Relaxed structures: amorphous Ge20Si12S38Te30

A learned potential made each cell by melting and quenching, and DFT then relaxed it at 0 K.

A cell of the glass, with its volume free (20 Ge, 38 S, 12 Si and 30 Te atoms), relaxed in r2SCAN+rVV10:
100
Lattice="14.3981 0 0 0 14.3981 0 0 0 14.3981" pbc="T T T"
Ge 13.124 4.268 0.221
Te 0.669 8.806 0.249
Te 5.968 12.034 0.269
S 8.56 6.805 0.914
S 9.125 13.017 0.863
Ge 8.098 8.962 1.236
Te 5.554 9.499 1.335
S 12.436 6.014 1.473
Te 9.234 2.279 1.58
S 13.467 2.563 1.617
Te 5.984 3.887 2.327
S 1.965 1.004 2.379
Te 1.996 7.762 2.441
Ge 11.582 1.986 2.632
Ge 7.79 5.807 2.819
S 14.339 11.049 2.767
S 12.464 14.358 3.17
Te 8.989 10.197 3.347
S 3.272 12.233 3.406
Ge 13.004 5.533 3.561
S 6.169 7.299 3.593
S 2.564 4.402 3.732
Ge 0.244 9.072 3.814
Si 2.137 2.351 4.041
Si 2.554 14.138 3.999
Si 1.351 11.678 4.242
Te 12.331 7.944 4.368
S 9.482 14.238 4.398
Te 11.318 3.715 4.647
Te 7.063 2.852 4.715
Ge 7.308 8.805 4.784
S 6.318 13.292 4.822
Ge 0.604 4.677 4.876
Si 11.49 13.815 4.96
S 3.624 1.211 5.11
S 0.283 2.477 5.105
Ge 8.831 4.911 5.105
S 0.902 13.493 5.214
S 11.869 11.784 5.501
S 1.296 10.035 5.582
S 5.495 9.885 5.683
Si 8.141 13.592 5.88
Te 3.095 7.24 6.093
Si 6.271 11.745 6.296
Te 4.884 5.107 6.42
Te 9.004 7.976 6.56
S 12.132 0.377 6.751
S 8.358 11.656 6.767
Ge 0.922 6.082 6.994
Si 12.319 12.74 7.364
S 8.033 0.624 7.452
Te 13.525 7.934 7.519
S 13.083 3.68 7.7
Te 9.271 3.931 7.935
S 5.074 12.476 7.935
S 14.149 12.062 8.235
S 1.612 1.888 8.281
S 5.065 1.852 8.415
Ge 8.196 6.258 8.427
Ge 6.196 14.343 8.555
Ge 11.572 5.022 8.946
S 1.486 5.219 8.995
Te 5.688 5.836 8.984
Te 3.865 9.164 8.952
S 10.987 12.327 8.954
Si 0.273 3.407 9.067
Si 3.281 1.758 9.609
Si 12.827 11.758 9.889
Ge 14.193 8.449 10.007
Te 6.127 9.965 10.227
S 10.445 1.281 10.412
S 3.001 14.229 10.466
Te 9.365 7.218 10.562
S 12.514 9.832 10.683
Ge 11.708 3.244 10.759
S 13.939 2.696 10.94
Te 1.881 9.802 10.875
S 3.315 3.368 10.992
Te 7.056 13.552 10.956
Te 7.435 3.444 11.19
S 13.583 13.119 11.373
Te 13.411 6.563 11.608
Te 6.875 7.688 11.678
Ge 8.701 1.245 11.817
S 10.139 12.397 12.017
Te 3.462 7.151 12.091
Ge 4.551 13.955 12.055
Ge 5.114 3.245 12.387
Si 12.043 13.009 12.814
Te 11.014 4.248 13.09
Ge 1.093 6.721 13.149
Te 3.652 11.835 13.18
S 11.917 0.542 13.693
S 9.154 9.691 13.774
Te 4.675 5.355 13.874
Te 4.952 1.222 14.01
Si 10.069 11.574 14.001
Ge 9.696 0.532 14.11
Te 1.299 4.403 14.235
S 12.185 11.509 14.339

A cell of the glass, with its volume free (20 Ge, 38 S, 12 Si and 30 Te atoms), relaxed in r2SCAN+rVV10:
100
Lattice="14.3687 0 0 0 14.3687 0 0 0 14.3687" pbc="T T T"
Te 11.371 2.464 0
Ge 0.024 7.697 0.241
Te 5.213 10.941 0.187
S 4.28 2.236 0.268
S 0.671 2.684 0.419
S 10.048 9.064 0.407
S 8.287 0.153 0.516
Si 8.992 2.15 0.694
Si 8.482 7.723 0.986
S 0.739 11.276 1.147
S 12.65 6.738 1.349
Ge 9.957 13.385 1.526
Si 7.855 4.471 1.575
Ge 2.075 13.106 1.554
S 9.426 5.951 1.776
Ge 1.299 9.185 1.838
Te 3.782 8.56 2.179
S 8.844 11.557 2.203
Te 4.539 12.669 2.188
S 6.086 5.22 2.325
S 7.262 8.55 2.473
Ge 1.082 2.833 2.63
Te 2.527 5.046 2.603
S 8.686 2.849 2.667
S 13.419 3.739 3.061
S 12.302 11.457 3.33
S 10.669 0.096 3.385
Te 1.343 0.344 3.559
Si 10.249 10.946 3.705
Ge 7.438 6.526 3.811
Te 0.324 8.225 4.098
S 10.465 8.855 4.101
S 7.23 14.284 4.475
Ge 12.562 9.591 4.558
S 11.069 3.138 4.875
Te 1.887 11.521 4.896
Si 9.281 13.811 4.901
Ge 3.441 5.002 5.024
Ge 3.662 8.96 4.956
Si 13.063 3.803 5.136
Te 4.283 2.58 5.273
Te 5.864 10.621 5.359
S 9.582 11.808 5.536
Te 5.232 6.787 5.64
S 13.076 5.709 6.115
S 0.032 2.489 6.186
Te 7.609 3.724 6.202
Ge 7.47 1.168 6.334
S 9.78 6.095 6.256
Te 4.041 12.567 6.266
Si 10.063 4.001 6.516
S 9.57 0.495 6.739
S 2.086 5.442 6.804
Te 7.85 8.821 7.029
Te 12.616 9.915 7.13
Ge 0.612 10.977 7.16
Si 1.109 3.727 7.576
Te 0.432 13.521 7.69
Ge 4.379 2.694 7.858
Si 12.514 5.152 8.128
S 11.15 3.5 8.286
Ge 9.591 7.051 8.3
Te 2.399 9.433 8.341
Te 5.891 0.63 8.36
S 2.298 2.272 8.603
S 4.945 4.714 8.712
S 6.827 11.888 9.112
S 14.271 4.508 9.186
S 11.74 6.82 9.185
Ge 7.404 9.73 9.407
Te 10.688 12.69 9.59
Ge 13.251 13.378 9.765
Te 8.495 5.173 10.336
Ge 2.039 10.85 10.518
S 3.393 12.621 10.609
Ge 5.974 4.337 10.652
Te 5.321 8.943 10.783
Ge 5.387 11.587 10.841
Te 9.497 0.364 10.943
Te 1.377 7.234 10.898
Te 9.587 9.447 10.871
Te 13.863 11.169 10.927
Te 13.488 1.08 11.274
S 5.904 2.201 11.372
S 2.447 2.368 11.962
Ge 8.921 7.193 12.065
S 4.737 5.105 12.368
Te 2.599 9.184 12.468
Si 4.371 3.008 12.646
Ge 11.424 0.469 12.729
S 10.786 6.218 12.838
Te 6.616 12.646 12.807
Te 1.151 5.76 13.247
S 13.044 8.938 13.3
S 7.294 7.283 13.622
S 1.946 13.918 13.83
Si 2.323 1.639 13.958
S 7.735 3.547 14.017
Si 11.555 7.697 14.17
Te 11.784 12.691 14.178

A cell of the glass, with its volume free (20 Ge, 38 S, 12 Si and 30 Te atoms), relaxed in r2SCAN+rVV10:
100
Lattice="14.3715 0 0 0 14.3715 0 0 0 14.3715" pbc="T T T"
Te 3.927 11.199 0.34
Ge 11.972 11.172 0.405
S 5.774 4.87 0.704
Te 9.734 9.312 0.668
S 7.819 2.008 0.87
Si 14.227 4.78 0.958
Si 5.648 6.915 1.239
Te 14.098 9.944 1.623
Te 5.712 13.562 1.631
Ge 10.279 14.084 1.627
S 2.074 0.487 2.189
S 3.839 7.471 2.217
S 11.856 12.653 2.248
S 13.966 3.098 2.256
Te 11.058 7.46 2.314
S 0.431 6.215 2.437
S 10.79 1.698 2.566
Ge 8.103 13.426 2.685
Si 8.7 2.146 2.789
S 7.067 7.466 2.751
S 2.858 3.902 3.309
Si 0.774 4.391 3.476
S 8.179 4.06 3.553
S 8.501 11.4 3.61
Si 5.266 8.094 3.677
S 5.062 10.21 3.736
Si 2.736 1.825 3.764
Ge 1.267 13.828 4.045
Ge 4.715 13.555 4.077
S 7.966 0.699 4.195
Ge 13.482 10.053 4.152
S 4.701 1.411 4.434
S 11.444 4.665 4.371
S 2.865 12.374 4.576
Te 11.203 8.827 4.69
Si 6.758 10.986 4.777
Te 13.294 12.813 4.887
S 1.338 1.339 5.287
Ge 9.456 4.29 5.366
S 4.788 7.146 5.517
Te 1.061 9.039 5.524
S 0.369 4.587 5.561
S 6.051 12.751 5.74
Si 12.765 3.869 5.829
S 12.558 1.745 5.99
S 7.554 9.512 6.089
S 8.82 6.206 6.335
S 9.274 2.529 6.761
Te 10.199 12.89 6.779
Te 5.69 3.81 6.871
Ge 5.693 8.576 7.019
Te 0.229 12.827 7.358
Si 11.265 2.435 7.547
Ge 0.026 10.232 7.589
Te 11.783 10.022 7.747
S 12.082 4.402 7.772
Ge 7.359 5.486 7.904
Te 4.018 10.209 8.055
Ge 7.872 12.148 8.318
Te 3.796 0.533 8.377
Te 1.847 6.473 8.37
Te 6.273 1.676 8.542
S 6.324 7.305 8.737
Ge 10.508 13.818 9.139
S 11.443 1.483 9.42
Te 11.798 7.647 9.353
Te 8.78 9.725 9.378
S 8.806 4.837 9.501
Te 2.054 2.262 9.584
Ge 14.155 6.585 9.898
Ge 3.085 8.375 9.902
Te 0.885 9.968 9.993
S 8.486 13.686 10.005
Te 12.024 12.227 10.677
S 13.609 4.488 10.757
Te 6.009 10.927 10.866
Si 7.9 4.331 11.36
Te 2.082 12.968 11.435
S 5.81 4.831 11.498
Ge 9.921 10.66 11.456
S 8.472 2.37 11.799
Ge 1.902 1.159 11.956
S 0.253 7.327 11.993
Ge 4.506 12.511 12.399
Te 5.738 0.429 12.466
Si 14.137 5.362 12.606
Te 11.097 8.634 12.621
Te 13.854 1.507 12.852
S 8.615 5.58 12.978
Te 7.924 11.467 12.952
Ge 12.907 13.399 13.111
Si 6.508 5.765 13.278
Te 2.169 9.582 13.292
Te 10.342 14.287 13.426
Te 3.763 1.882 13.659
S 5.983 7.795 13.69
S 1.353 4.562 13.813
Ge 9.632 2.747 13.851
S 12.577 5.281 14.097
Ge 1.274 11.996 14.117

A cell of the glass, with its volume free (20 Ge, 38 S, 12 Si and 30 Te atoms), relaxed in r2SCAN+rVV10:
100
Lattice="14.4864 0 0 0 14.4864 0 0 0 14.4864" pbc="T T T"
Te 13.406 0.728 0.177
S 9.491 0.045 0.5
S 3.249 5.425 0.465
Ge 5.199 6.506 0.469
Te 8.698 10.714 1.135
S 12.408 8.878 1.207
Te 5.784 13.939 1.15
Si 9.702 3.509 1.271
Si 7.552 5.136 1.331
S 0.378 6.8 1.46
Ge 2.735 1.519 1.59
S 9.61 5.624 1.554
Ge 11.307 0.638 1.677
Te 5.059 10.246 1.793
Te 2.291 10.487 1.831
S 7.701 3.053 1.905
S 1.239 3.174 1.943
Si 3.041 4.295 2.257
S 4.465 2.715 2.432
S 6.258 6.38 2.455
S 11.135 2.696 2.578
S 2.48 14.07 2.643
Si 13.593 7.923 2.735
Te 0.043 13.602 2.915
Te 9.629 9.148 3.252
Te 11.308 13.149 3.375
S 2.948 5.686 3.898
S 14.472 9.325 4.069
S 12.605 6.702 4.166
Te 7.049 12.509 4.211
Ge 8.099 10.334 4.998
Te 3.116 11.449 5.107
S 5.517 3.713 5.541
Si 3.498 4.462 5.545
Si 13.174 8.328 5.489
S 12.459 1.976 5.586
S 2.461 2.598 5.635
Te 6.18 8.583 5.646
Ge 12.305 14.226 5.577
S 5.076 0.201 5.723
Te 0.116 13.066 5.744
S 11.557 9.54 6.034
S 8.937 2.45 6.22
Si 4.404 2.077 6.387
Te 9.971 6.214 6.516
Ge 7.738 12.964 6.846
S 8.963 10.98 6.93
Si 10.829 1.768 6.958
Ge 3.941 13.122 6.962
Te 2.412 9.671 7.078
S 3.176 5.619 7.315
S 14.036 7.808 7.323
S 10.852 14.147 7.31
Ge 4.943 9.759 7.638
Ge 9.294 4.031 7.788
Ge 6.446 6.59 7.946
S 5.645 11.922 8.008
Ge 12.08 8.847 8.253
Te 8.863 7.856 8.446
Ge 0.146 0.252 8.465
S 4.533 2.203 8.491
S 11.113 3.011 8.655
Te 0.596 3.1 8.704
Ge 3.082 3.903 8.828
Te 2.466 13.538 9.053
Te 12.972 11.224 9.338
Te 7.447 4.343 9.613
Te 5.696 8.51 9.858
S 1.987 7.904 10.189
Te 8.693 12.098 10.278
S 13.229 6.539 10.482
Te 9.145 6.367 10.805
Ge 11.01 11.215 11.019
Te 4.122 4.58 11.076
Te 0.13 14.315 11.281
Ge 0.643 2.652 11.44
Si 0.481 7.247 11.496
Ge 3.81 7.226 11.456
S 10.623 0.66 11.553
Te 5.239 12.328 11.738
S 12.869 3.228 11.797
Te 10.803 8.796 12.104
Si 13.335 5.206 12.173
S 7.476 0.924 12.419
S 0.939 5.466 12.606
Ge 12.337 14.117 12.556
Ge 7.687 12.779 12.71
S 0.004 8.748 12.954
S 11.76 12.034 13.021
Si 9.418 1.234 13.213
Te 8.342 9.082 13.44
Te 3.169 1.287 13.462
S 9.959 3.259 13.649
S 6.776 5.322 13.84
S 12.202 5.985 13.805
Ge 4.076 13.291 13.822
Te 4.865 8.842 13.877
Te 1.908 11.825 13.973
Ge 5.965 1.85 14.299
Si 13.53 7.552 14.454

A cell of the glass, with its volume free (20 Ge, 38 S, 12 Si and 30 Te atoms), relaxed in r2SCAN+rVV10:
100
Lattice="14.5362 0 0 0 14.5362 0 0 0 14.5362" pbc="T T T"
S 1.449 6.152 0.132
Si 8.109 0.176 0.214
Si 1.958 8.211 0.264
S 6.29 1.08 0.782
S 3.342 12.468 0.897
Si 0.038 9.831 1.394
S 12.895 8.639 1.815
Te 10.36 11.62 1.799
S 14.19 11.867 1.851
S 9.149 0.243 2.099
S 1.838 8.986 2.238
S 8.037 3.673 2.29
Ge 1.693 12.632 2.433
Si 7.543 1.655 2.462
S 3.605 2.493 2.715
Te 4.648 6.348 2.708
S 1.003 0.156 2.953
S 13.244 2.488 3.312
Ge 11.771 9.924 3.407
S 1.138 5.022 3.465
S 10.976 5.062 3.644
Te 9.561 8.217 3.565
Ge 3.316 4.462 3.844
Si 2.559 1.191 4.018
Te 5.595 9.886 4.211
S 2.272 11.4 4.2
Ge 6.817 3.792 4.299
S 6.741 1.383 4.362
Te 8.34 12.397 4.433
Si 0.118 3.529 4.54
Si 11.879 3.433 4.667
Ge 4.572 7.645 4.968
Ge 8.036 9.842 5.006
S 3.813 14.433 5.133
Ge 10.807 6.564 5.316
S 10.508 2.044 5.417
S 1.549 2.295 5.563
Te 2.061 7.938 5.625
Te 13.147 7.601 5.786
Ge 2.3 12.892 5.888
Ge 8.796 3.499 6.011
S 13.334 4.174 6.092
Te 12.267 10.135 6.31
Te 3.945 4.252 6.406
Te 14.418 13.789 6.468
Te 6.778 12.971 6.652
Te 5.827 6.285 6.776
Te 9.882 5.455 7.436
Te 10.621 13.017 7.352
Te 8.512 9.158 7.461
Te 3.513 11.713 7.882
Te 7.702 2.111 7.972
Ge 8.482 11.686 8.112
Te 2.222 7.886 8.341
Te 3.532 0.366 8.898
Te 1.204 10.411 8.856
Te 1.002 3.457 9.144
Te 12.361 9.683 9.21
Te 14.325 13.655 9.223
Te 9.89 1.374 9.435
Ge 12.064 12.249 9.354
Te 3.656 3.044 9.823
S 5.958 10.122 10.234
Ge 7.577 11.712 10.46
S 6.579 13.735 10.477
S 5.61 6.897 11.137
S 8.856 8.074 11.117
Ge 4.407 13.766 11.094
S 13.436 5.852 11.317
S 2.488 6.111 11.306
Ge 0.77 4.658 11.412
S 10.227 4.844 11.409
Si 6.817 8.628 11.437
Ge 9.297 2.787 11.544
Te 6.705 3.025 11.65
Ge 1.556 1.347 11.684
S 12.703 2.384 11.728
Te 11.116 13.185 11.75
S 3.579 11.931 12.072
Si 12.149 4.373 12.21
Ge 8.85 11.648 12.646
Ge 6.311 5.349 12.651
Te 12.588 11.011 12.732
S 3.79 0.565 12.877
S 1.192 3.263 13.158
Si 8.635 7.822 13.246
Si 3.108 6.247 13.343
Te 0.357 13.915 13.319
S 7.055 9.288 13.484
Si 2.72 13.276 13.536
S 3.787 8.243 13.749
Te 9.948 1.566 13.758
S 4.527 4.766 13.899
S 0.57 9.537 13.87
Ge 13.428 2.453 14.04
S 7.965 5.965 14.019
S 7.439 12.85 13.955
Ge 10.475 10.377 14.103
S 12.328 4.508 14.296
S 10.409 8.128 14.312

A cell of the glass, with its volume free (20 Ge, 38 S, 12 Si and 30 Te atoms), relaxed in r2SCAN+rVV10:
100
Lattice="14.5231 0 0 0 14.5231 0 0 0 14.5231" pbc="T T T"
Te 6.776 6.175 0.095
Ge 10.389 13.404 0.135
Te 5.561 8.784 0.156
Ge 5.457 1.144 0.277
S 0.352 5.237 0.489
Te 3.635 12.999 0.696
Si 12.652 10.509 1.059
Te 0.265 1.411 1.213
S 12.211 12.593 1.244
Ge 1.404 7.009 1.346
Ge 0.585 12.689 1.304
Te 11.483 3.409 1.553
Ge 8.898 3.648 1.883
S 3.491 6.409 1.929
S 11.448 8.982 1.943
S 14.502 10.502 2.05
Ge 8.808 13.337 2.102
Te 4.044 2.585 2.316
Te 8.569 6.238 2.321
S 7.796 11.307 2.279
Te 6.829 0.382 2.752
Ge 2.057 1.161 3.116
Te 2.128 13.122 3.517
Te 0.259 7.615 3.578
Te 11.74 5.12 3.655
S 10.064 13 3.953
Te 8.428 2.21 4.065
Ge 3.043 5.942 4.077
Si 8.468 11.615 4.279
Te 5.361 4.598 4.468
Te 0.676 4.949 4.453
S 3.685 9.939 4.699
Te 13.239 0.667 4.754
S 8.953 9.842 5.348
Te 1.316 1.908 5.536
Ge 3.737 7.824 5.491
S 6.994 12.429 5.588
S 0.47 10.697 5.662
Te 10.539 3.976 5.871
Te 6.096 6.906 5.91
Ge 4.011 2.814 6.165
Si 2.411 10.194 6.39
S 5.582 1.132 6.528
Ge 11.786 1.719 6.556
Si 7.758 10.865 6.814
S 11.918 10.752 7.157
S 10.198 0.273 7.293
S 2.456 8.251 7.281
S 12.197 7.183 7.415
Si 13.979 11.104 7.482
S 7.617 3.865 7.572
S 3.323 11.734 7.571
S 6.187 9.794 7.731
S 8.73 7.246 7.811
S 3.989 4.108 8.075
S 14.343 13.077 8.139
Si 12.397 9.077 8.406
S 8.856 11.566 8.494
Ge 5.054 0.647 8.624
S 12.608 2.024 8.652
Si 10.582 7.022 8.832
Si 5.923 3.832 8.903
Si 8.233 5.458 8.868
Ge 1.902 12.826 8.922
S 14.373 9.626 8.986
Si 11.046 0.667 9.21
Te 2.496 0.817 9.159
Ge 6.915 11.025 9.532
S 5.835 13.303 9.618
Te 13.977 5.205 9.723
S 10.152 5.184 9.824
S 11.106 8.707 10.046
S 5.996 2.085 10.087
S 6.516 5.458 10.152
S 11.837 13.57 10.382
S 9.575 1.302 10.654
Te 4.189 9.247 10.772
S 7.858 8.035 11.171
Te 1.898 11.737 11.407
Ge 4.22 13.701 11.473
Te 0.111 7.275 11.601
Te 14.498 3.314 11.687
Si 10.512 14.339 11.865
Ge 6.556 9.971 11.987
Te 0.237 13.769 12.375
Te 3.598 1.912 12.732
Te 3.762 5.335 12.736
S 9.548 12.618 12.723
Ge 1.108 5.284 12.901
Ge 3.74 7.944 12.968
Ge 8.637 7.543 13.123
Te 5.864 12.788 13.374
S 10.749 6.819 13.461
S 12.406 9.961 13.528
S 11.217 0.737 13.685
Ge 1.99 0.362 14.006
Te 1.536 8.874 14.027
Te 7.58 2.991 14.278
S 8.913 9.446 14.258
Si 10.902 8.726 14.412
